Relaxed structures: ZnAlPSe

Biaxial strain was applied to ZnAlPSe in the (0001) plane. Positive strain is tensile. Indices refer to the conventional cell of the ordered crystal (R3m). The atoms and the rest of the lattice relaxed, so that the only stress is the imposed one.

ZnAlPSe (R3m), +0.8% biaxial strain in the (0001) plane, relaxed in r2SCAN (VASP):
{"group": "R3m", "cell": {"a": 3.952, "c": 19.25}, "sites": [["Al", "3a", 0, 0, 0.5096], ["P", "3a", 0, 0, 0.879], ["Se", "3a", 0, 0, 0.3829], ["Zn", "3a", 0, 0, 0.0003]]}

ZnAlPSe (R3m), +0.8% biaxial strain in the (0001) plane, relaxed in PBEsol (Quantum ESPRESSO):
{"group": "R3m", "cell": {"a": 3.941, "c": 19.156}, "sites": [["Al", "3a", 0, 0, 0.5097], ["P", "3a", 0, 0, 0.8793], ["Se", "3a", 0, 0, 0.3822], ["Zn", "3a", 0, 0, 0.0006]]}

ZnAlPSe (R3m), +1.6% biaxial strain in the (0001) plane, relaxed in r2SCAN (VASP):
{"group": "R3m", "cell": {"a": 3.983, "c": 19.167}, "sites": [["Al", "3a", 0, 0, 0.5099], ["P", "3a", 0, 0, 0.8787], ["Se", "3a", 0, 0, 0.3826], ["Zn", "3a", 0, 0, 0.0006]]}

ZnAlPSe (R3m), +1.6% biaxial strain in the (0001) plane, relaxed in PBEsol (Quantum ESPRESSO):
{"group": "R3m", "cell": {"a": 3.972, "c": 19.069}, "sites": [["Al", "3a", 0, 0, 0.49], ["P", "3a", 0, 0, 0.1211], ["Se", "3a", 0, 0, 0.6181], ["Zn", "3a", 0, 0, 0.999]]}

ZnAlPSe (R3m), +2.4% biaxial strain in the (0001) plane, relaxed in r2SCAN (VASP):
{"group": "R3m", "cell": {"a": 4.015, "c": 19.084}, "sites": [["Al", "3a", 0, 0, 0.4899], ["P", "3a", 0, 0, 0.1216], ["Se", "3a", 0, 0, 0.6178], ["Zn", "3a", 0, 0, 0.999]]}

ZnAlPSe (R3m), +2.4% biaxial strain in the (0001) plane, relaxed in PBEsol (Quantum ESPRESSO):
{"group": "R3m", "cell": {"a": 4.004, "c": 18.984}, "sites": [["Al", "3a", 0, 0, 0.4897], ["P", "3a", 0, 0, 0.1214], ["Se", "3a", 0, 0, 0.6184], ["Zn", "3a", 0, 0, 0.9987]]}

ZnAlPSe (R3m), +2.4% biaxial strain in the (0001) plane, other dimensions held, relaxed in r2SCAN (VASP):
{"group": "R3m", "cell": {"a": 4.015, "c": 19.33}, "sites": [["Al", "3a", 0, 0, 0.4902], ["P", "3a", 0, 0, 0.1212], ["Se", "3a", 0, 0, 0.6173], ["Zn", "3a", 0, 0, 0.9995]]}

ZnAlPSe (R3m), +2.4% biaxial strain in the (0001) plane, other dimensions held, relaxed in PBEsol (Quantum ESPRESSO):
{"group": "R3m", "cell": {"a": 4.004, "c": 19.247}, "sites": [["Al", "3a", 0, 0, 0.4901], ["P", "3a", 0, 0, 0.121], ["Se", "3a", 0, 0, 0.618], ["Zn", "3a", 0, 0, 0.9991]]}
